Relaxed structures from a DFT study of these cases:
- the reaction HfI3* + F* + HI(g) → HfI4* + HF(g) at a top Hf atom (originally bonded to 6 F) on amorphous HfF4
- the reaction HfI4* → Hf vacancy + HfI4(g) at a top Hf atom (originally bonded to 6 F) on amorphous HfF4
- the reaction Hf* + 4 F* → Hf vacancy + HfF4(g) at a top Hf atom (originally bonded to 6 F) on amorphous HfF4
- the reaction Hf* + 4 F* + 4 HI(g) → Hf vacancy + HfI4(g) + 4 HF(g) at a top Hf atom (originally bonded to 6 F) on amorphous HfF4
- the reaction HfI3* + F* + SiI4(g) → HfI4* + SiFI3(g) at a top Hf atom (originally bonded to 6 F) on amorphous HfF4
- the reaction Hf* + 4 F* + 4 SiI4(g) → Hf vacancy + HfI4(g) + 4 SiFI3(g) at a top Hf atom (originally bonded to 6 F) on amorphous HfF4
- a top Hf atom (originally bonded to 6 F) carrying 3 I (the surface has 3 F fewer) on amorphous HfF4
- a top Hf atom (originally bonded to 6 F) carrying 4 I (the surface has 4 F fewer) on amorphous HfF4

They can include metastable forms and reference structures, such as a clean host or a free molecule. Learned potentials proposed many of the starting structures, and made any amorphous part.

A slab (F80Hf21I4), relaxed in r2SCAN+rVV10 with the first 41 atoms held:
105
Lattice="11.8 0 0 0 11.8 0 0 0 30" pbc="T T F"
F 5.717 9.584 6
F 1.492 7.548 6.907
F 9.397 2.659 7.144
F 1.214 11.111 7.293
F 5.964 4.958 7.647
F 2.848 3.16 7.697
F 9.274 11.02 7.718
F 5.382 11.571 7.737
F 3.58 6.214 7.822
F 3.494 8.928 7.803
Hf 5.394 9.531 7.841
F 5.854 7.575 8.051
F 11.416 1.073 8.326
F 5.754 2.096 8.572
F 0.294 3.442 8.555
F 7.288 9.639 8.612
F 8.407 6.707 8.658
Hf 2.073 7.484 8.687
Hf 10.201 2.698 8.822
F 10.072 4.825 8.817
F 11.653 7.276 8.796
F 3.118 0.094 8.944
F 1.584 5.478 9.087
Hf 5.205 5.897 9.073
Hf 1.021 11.507 9.11
F 1.482 9.423 9.271
Hf 2.189 3.504 9.42
Hf 8.826 10.73 9.517
Hf 5.036 0.693 9.615
F 9.318 0.978 9.594
F 9.474 8.8 9.646
Hf 9.971 6.732 9.745
F 4.931 10.3 9.732
F 11.016 10.793 9.744
F 8.427 3.249 9.844
F 3.878 7.447 9.807
F 1.375 1.622 9.867
F 7.02 11.754 9.894
F 3.743 4.77 10.005
F 3.712 2.307 10.123
F 6.196 4.356 10.172
F 6.283 6.833 10.551
F 10.908 2.794 10.849
F 1.601 7.291 10.841
F 10.991 5.33 10.95
F 1.74 11.2 11.106
F 6.03 1.926 11.162
F 1.304 3.949 11.314
F 8.686 6.629 11.356
F 10.998 7.713 11.376
F 4.149 0.243 11.464
Hf 7.354 3.388 11.544
F 8.941 11.055 11.549
F 7.388 8.885 11.643
F 11.284 0.281 11.988
F 8.456 1.675 11.995
F 9.206 4.096 12.201
F 6.918 5.149 12.407
F 2.377 9.18 12.404
Hf 11.339 4.004 12.483
F 4.942 7.123 12.627
Hf 6.979 7.248 12.556
Hf 0.83 7.785 12.61
F 11.641 9.525 12.766
Hf 2.887 11.141 12.773
F 4.65 10.13 12.885
F 2.372 1.368 13.014
Hf 9.715 0.432 13.053
F 0.085 5.936 13.134
F 10.701 2.264 13.304
F 4.18 4.404 13.266
F 2.448 6.669 13.332
F 6.774 2.894 13.486
F 1.189 3.497 13.684
F 4.61 1.396 13.808
F 9.559 10.355 13.774
F 8.431 7.019 14.016
F 6.583 8.726 14.047
F 1.238 11.058 13.959
F 6.57 11.439 14.043
Hf 3.125 2.857 14.306
F 8.403 1.185 14.536
F 6.08 6.153 14.472
Hf 4.111 6.255 14.486
F 1.129 8.491 14.547
F 10.59 8.072 14.565
F 4.073 8.354 14.696
F 10.92 0.196 14.751
F 3.5 10.965 14.79
Hf 11.436 9.989 14.894
Hf 6.407 1.558 15.029
Hf 5.316 10.022 14.958
F 2.849 4.694 15.2
I 10.028 4.357 15.253
F 4.931 3.017 15.439
F 2.446 1.949 15.787
Hf 9.385 7.032 15.978
F 5.476 0.075 16.079
F 4.172 6.451 16.353
F 0.547 10.275 16.503
F 7.149 2.192 16.624
F 5.626 9.293 16.657
I 8.999 9.82 16.733
I 7.393 6.273 17.583
I 11.563 6.965 17.606

A slab (F80Hf21I4), relaxed in r2SCAN+rVV10 with the first 41 atoms held:
105
Lattice="11.8 0 0 0 11.8 0 0 0 30" pbc="T T F"
F 5.717 9.584 6
F 1.492 7.548 6.907
F 9.397 2.659 7.144
F 1.214 11.111 7.293
F 5.964 4.958 7.647
F 2.848 3.16 7.697
F 9.274 11.02 7.718
F 5.382 11.571 7.737
F 3.58 6.214 7.822
F 3.494 8.928 7.803
Hf 5.394 9.531 7.841
F 5.854 7.575 8.051
F 11.416 1.073 8.326
F 5.754 2.096 8.572
F 0.294 3.442 8.555
F 7.288 9.639 8.612
F 8.407 6.707 8.658
Hf 2.073 7.484 8.687
Hf 10.201 2.698 8.822
F 10.072 4.825 8.817
F 11.653 7.276 8.796
F 3.118 0.094 8.944
F 1.584 5.478 9.087
Hf 5.205 5.897 9.073
Hf 1.021 11.507 9.11
F 1.482 9.423 9.271
Hf 2.189 3.504 9.42
Hf 8.826 10.73 9.517
Hf 5.036 0.693 9.615
F 9.318 0.978 9.594
F 9.474 8.8 9.646
Hf 9.971 6.732 9.745
F 4.931 10.3 9.732
F 11.016 10.793 9.744
F 8.427 3.249 9.844
F 3.878 7.447 9.807
F 1.375 1.622 9.867
F 7.02 11.754 9.894
F 3.743 4.77 10.005
F 3.712 2.307 10.123
F 6.196 4.356 10.172
F 6.305 6.845 10.52
F 1.623 7.279 10.817
F 10.894 2.78 10.865
F 10.973 5.321 10.946
F 1.736 11.2 11.115
F 6.03 1.928 11.16
F 1.286 3.955 11.305
F 11.024 7.711 11.33
F 8.698 6.65 11.363
F 4.151 0.242 11.467
Hf 7.349 3.394 11.548
F 7.389 8.901 11.629
F 8.978 11.047 11.573
F 8.451 1.674 11.99
F 11.299 0.264 12.087
F 9.197 4.104 12.231
F 6.922 5.163 12.389
F 2.351 9.183 12.421
Hf 11.321 4.012 12.489
Hf 6.951 7.261 12.534
F 4.918 7.07 12.56
Hf 0.841 7.776 12.568
F 11.548 9.463 12.773
Hf 2.914 11.14 12.785
F 4.645 10.13 12.919
Hf 9.687 0.46 13.086
F 2.336 1.327 13.066
F 0.065 5.964 13.103
F 10.645 2.296 13.342
F 4.159 4.402 13.259
F 2.425 6.654 13.292
F 6.791 2.925 13.491
F 1.166 3.486 13.666
F 4.607 1.502 13.756
F 9.521 10.392 13.907
F 8.389 7.047 14.02
F 6.481 8.692 13.999
F 1.259 10.945 14.026
F 6.484 11.514 14.033
Hf 3.103 2.868 14.32
F 6.06 6.161 14.439
Hf 4.09 6.263 14.452
F 8.388 1.192 14.552
F 4.042 8.338 14.602
F 0.985 8.403 14.551
F 10.932 0.224 14.774
Hf 11.404 10.012 14.847
F 3.547 11.092 14.764
Hf 6.375 1.587 15.038
F 10.38 8.248 14.972
Hf 5.312 10.011 15.053
F 2.809 4.715 15.177
I 10.186 4.519 15.322
F 4.889 3.037 15.471
F 2.409 1.97 15.802
F 5.468 0.142 16.119
Hf 9.025 7.029 16.111
F 4.128 6.477 16.317
F 7.162 2.251 16.603
I 7.941 9.699 16.681
F 0.055 10.167 16.651
F 4.733 9.482 16.756
I 7.118 5.806 17.525
I 10.83 7.252 18.1

A slab (F80Hf21I4), relaxed in r2SCAN+rVV10 with the first 41 atoms held:
105
Lattice="11.8 0 0 0 11.8 0 0 0 30" pbc="T T F"
F 5.717 9.584 6
F 1.492 7.548 6.907
F 9.397 2.659 7.144
F 1.214 11.111 7.293
F 5.964 4.958 7.647
F 2.848 3.16 7.697
F 9.274 11.02 7.718
F 5.382 11.571 7.737
F 3.58 6.214 7.822
F 3.494 8.928 7.803
Hf 5.394 9.531 7.841
F 5.854 7.575 8.051
F 11.416 1.073 8.326
F 5.754 2.096 8.572
F 0.294 3.442 8.555
F 7.288 9.639 8.612
F 8.407 6.707 8.658
Hf 2.073 7.484 8.687
Hf 10.201 2.698 8.822
F 10.072 4.825 8.817
F 11.653 7.276 8.796
F 3.118 0.094 8.944
F 1.584 5.478 9.087
Hf 5.205 5.897 9.073
Hf 1.021 11.507 9.11
F 1.482 9.423 9.271
Hf 2.189 3.504 9.42
Hf 8.826 10.73 9.517
Hf 5.036 0.693 9.615
F 9.318 0.978 9.594
F 9.474 8.8 9.646
Hf 9.971 6.732 9.745
F 4.931 10.3 9.732
F 11.016 10.793 9.744
F 8.427 3.249 9.844
F 3.878 7.447 9.807
F 1.375 1.622 9.867
F 7.02 11.754 9.894
F 3.743 4.77 10.005
F 3.712 2.307 10.123
F 6.196 4.356 10.172
F 6.209 6.851 10.61
F 1.566 7.324 10.817
F 10.871 2.767 10.879
F 10.91 5.302 10.966
F 1.714 11.224 11.112
F 6.019 1.913 11.154
F 1.278 3.879 11.308
F 8.642 6.547 11.284
F 4.141 0.223 11.447
F 10.957 7.691 11.391
F 7.462 8.888 11.536
Hf 7.338 3.38 11.556
F 9.002 11.071 11.564
F 8.422 1.652 12.025
F 11.286 0.429 12.072
F 9.15 4.058 12.222
F 2.4 9.2 12.329
Hf 11.317 3.987 12.487
F 6.903 5.133 12.467
Hf 7.079 7.265 12.487
Hf 0.821 7.809 12.611
F 11.694 9.617 12.661
Hf 2.888 11.133 12.77
F 2.334 1.38 12.919
F 0.409 5.832 12.917
F 4.679 10.113 12.852
F 5.145 6.856 12.954
Hf 9.701 0.456 13.112
F 4.041 4.35 13.339
F 2.541 6.781 13.31
F 10.545 2.37 13.482
F 6.683 2.832 13.481
F 1.109 3.441 13.737
F 4.525 1.241 13.803
F 8.597 6.877 13.81
F 9.564 10.318 13.809
F 6.686 8.694 13.968
F 1.228 11.133 13.955
F 6.61 11.385 14.033
F 10.91 7.81 14.107
F 10.397 4.922 14.162
Hf 3.043 2.755 14.313
F 1.28 8.676 14.478
F 8.368 1.182 14.582
Hf 3.946 6.189 14.658
F 4.168 8.305 14.689
F 10.883 0.136 14.804
Hf 11.448 9.924 14.811
F 3.478 10.818 14.777
Hf 5.341 9.951 14.908
Hf 6.343 1.478 15.017
F 2.818 4.546 15.335
F 4.807 2.818 15.476
Hf 9.849 6.328 15.539
F 2.308 1.789 15.734
I 6.42 5.67 15.805
F 5.424 11.767 16.041
F 3.45 6.707 16.396
F 0.413 10.258 16.485
I 9.148 8.892 16.616
F 5.818 9.23 16.577
F 7.024 2.03 16.667
I 0.458 6.542 16.735
I 9.34 4.382 17.36

A slab (F80Hf21I4), relaxed in r2SCAN+rVV10 with the first 41 atoms held:
105
Lattice="11.8 0 0 0 11.8 0 0 0 30" pbc="T T F"
F 5.717 9.584 6
F 1.492 7.548 6.907
F 9.397 2.659 7.144
F 1.214 11.111 7.293
F 5.964 4.958 7.647
F 2.848 3.16 7.697
F 9.274 11.02 7.718
F 5.382 11.571 7.737
F 3.58 6.214 7.822
F 3.494 8.928 7.803
Hf 5.394 9.531 7.841
F 5.854 7.575 8.051
F 11.416 1.073 8.326
F 5.754 2.096 8.572
F 0.294 3.442 8.555
F 7.288 9.639 8.612
F 8.407 6.707 8.658
Hf 2.073 7.484 8.687
Hf 10.201 2.698 8.822
F 10.072 4.825 8.817
F 11.653 7.276 8.796
F 3.118 0.094 8.944
F 1.584 5.478 9.087
Hf 5.205 5.897 9.073
Hf 1.021 11.507 9.11
F 1.482 9.423 9.271
Hf 2.189 3.504 9.42
Hf 8.826 10.73 9.517
Hf 5.036 0.693 9.615
F 9.318 0.978 9.594
F 9.474 8.8 9.646
Hf 9.971 6.732 9.745
F 4.931 10.3 9.732
F 11.016 10.793 9.744
F 8.427 3.249 9.844
F 3.878 7.447 9.807
F 1.375 1.622 9.867
F 7.02 11.754 9.894
F 3.743 4.77 10.005
F 3.712 2.307 10.123
F 6.196 4.356 10.172
F 6.114 6.827 10.667
F 1.525 7.385 10.848
F 10.871 2.747 10.861
F 10.922 5.299 10.951
F 6.031 1.941 11.143
F 1.79 11.252 11.085
F 8.583 6.503 11.211
F 1.303 3.798 11.298
F 4.269 0.181 11.481
F 10.911 7.675 11.452
F 7.44 8.898 11.512
Hf 7.351 3.407 11.564
F 9.018 11.034 11.61
F 8.418 1.657 12.018
F 11.284 0.381 12.067
F 9.169 4.087 12.235
Hf 11.354 3.978 12.443
F 2.257 9.269 12.37
F 6.874 5.119 12.511
Hf 7.077 7.279 12.499
Hf 0.755 7.814 12.682
F 2.426 1.427 12.792
F 0.621 5.729 12.76
Hf 2.951 11.142 12.752
F 11.465 9.53 12.921
F 4.641 9.971 12.899
Hf 9.7 0.487 13.112
F 5.191 6.761 13.268
F 10.532 2.382 13.417
F 3.906 4.455 13.366
F 2.535 6.98 13.379
F 6.665 2.812 13.476
F 1.135 3.375 13.73
F 8.535 6.992 13.691
F 4.507 1.169 13.833
F 1.254 11.296 13.824
F 6.635 8.716 13.981
F 9.579 10.504 14.125
F 6.572 11.362 14.058
F 10.614 4.816 14.209
Hf 3.045 2.707 14.289
F 11.259 7.21 14.26
F 8.348 1.197 14.581
F 1.207 8.855 14.573
Hf 3.807 6.127 14.739
F 10.984 0.42 14.796
F 3.443 10.745 14.777
Hf 6.341 1.463 15.022
Hf 5.339 9.921 14.972
Hf 11.607 10.275 14.975
F 4.213 8.195 15.09
F 4.851 2.879 15.382
F 2.801 4.431 15.428
F 2.369 1.651 15.669
F 5.268 5.749 15.851
Hf 10.8 5.944 15.886
F 5.365 11.779 16.05
F 0.784 10.859 16.463
F 6.147 9.347 16.572
F 7.01 2.032 16.671
I 8.28 5.447 16.68
I 1.823 6.932 16.838
I 10.13 8.689 16.891
I 11.676 3.71 17.16

A slab (F80Hf21I4), relaxed in r2SCAN+rVV10 with the first 41 atoms held:
105
Lattice="11.8 0 0 0 11.8 0 0 0 30" pbc="T T F"
F 5.717 9.584 6
F 1.492 7.548 6.907
F 9.397 2.659 7.144
F 1.214 11.111 7.293
F 5.964 4.958 7.647
F 2.848 3.16 7.697
F 9.274 11.02 7.718
F 5.382 11.571 7.737
F 3.58 6.214 7.822
F 3.494 8.928 7.803
Hf 5.394 9.531 7.841
F 5.854 7.575 8.051
F 11.416 1.073 8.326
F 5.754 2.096 8.572
F 0.294 3.442 8.555
F 7.288 9.639 8.612
F 8.407 6.707 8.658
Hf 2.073 7.484 8.687
Hf 10.201 2.698 8.822
F 10.072 4.825 8.817
F 11.653 7.276 8.796
F 3.118 0.094 8.944
F 1.584 5.478 9.087
Hf 5.205 5.897 9.073
Hf 1.021 11.507 9.11
F 1.482 9.423 9.271
Hf 2.189 3.504 9.42
Hf 8.826 10.73 9.517
Hf 5.036 0.693 9.615
F 9.318 0.978 9.594
F 9.474 8.8 9.646
Hf 9.971 6.732 9.745
F 4.931 10.3 9.732
F 11.016 10.793 9.744
F 8.427 3.249 9.844
F 3.878 7.447 9.807
F 1.375 1.622 9.867
F 7.02 11.754 9.894
F 3.743 4.77 10.005
F 3.712 2.307 10.123
F 6.196 4.356 10.172
F 6.205 6.887 10.555
F 1.556 7.383 10.81
F 10.829 2.858 10.86
F 11.175 5.431 10.9
F 1.664 11.18 11.067
F 6.1 1.961 11.165
F 1.305 3.526 11.32
F 8.675 6.609 11.266
F 7.515 8.995 11.386
F 4.126 0.077 11.531
F 10.942 7.843 11.482
Hf 7.402 3.473 11.579
F 9.087 11.158 11.59
F 8.557 1.772 12.028
F 11.446 0.535 12.135
F 9.261 4.235 12.215
Hf 11.437 4.068 12.434
F 6.897 5.235 12.428
F 1.378 5.515 12.43
Hf 7.025 7.427 12.437
F 1.744 9.173 12.532
Hf 0.714 7.379 12.643
Hf 2.705 11.07 12.769
F 2.277 1.315 13.018
F 5.047 6.856 12.983
Hf 9.811 0.55 13.116
F 4.13 9.706 13.085
F 3.884 4.503 13.312
F 11.11 5.855 13.425
F 4.643 1.848 13.473
F 10.557 2.525 13.494
F 6.909 2.98 13.527
F 6.432 8.938 13.718
F 10.078 10.373 13.71
F 1.068 3.474 13.818
F 8.332 7.135 13.762
F 6.115 11.5 13.843
F 2.271 7.107 14.036
F 11.618 8.455 14.139
F 1.114 10.981 14.06
Hf 3.015 2.808 14.309
F 8.212 0.85 14.423
F 3.594 11.496 14.551
Hf 4.044 6.133 14.684
Hf 6.262 1.563 14.899
F 10.792 0.381 14.974
Hf 5.206 10.046 15.039
F 4.502 8.087 15.061
F 5.713 5.456 15.224
Hf 11.414 10.201 15.342
F 2.811 4.605 15.388
F 4.705 2.797 15.575
F 2.233 1.906 15.748
F 5.504 0.133 16.113
F 1.192 9.069 16.09
F 7.206 2.346 16.314
F 6.549 9.578 16.259
F 10.012 9.51 16.361
F 3.696 9.904 16.493
I 3.473 6.654 17.593
I 0.691 11.678 17.64
Hf 2.275 9.27 17.925
I 0.326 8.065 19.368
I 3.832 10.281 19.861
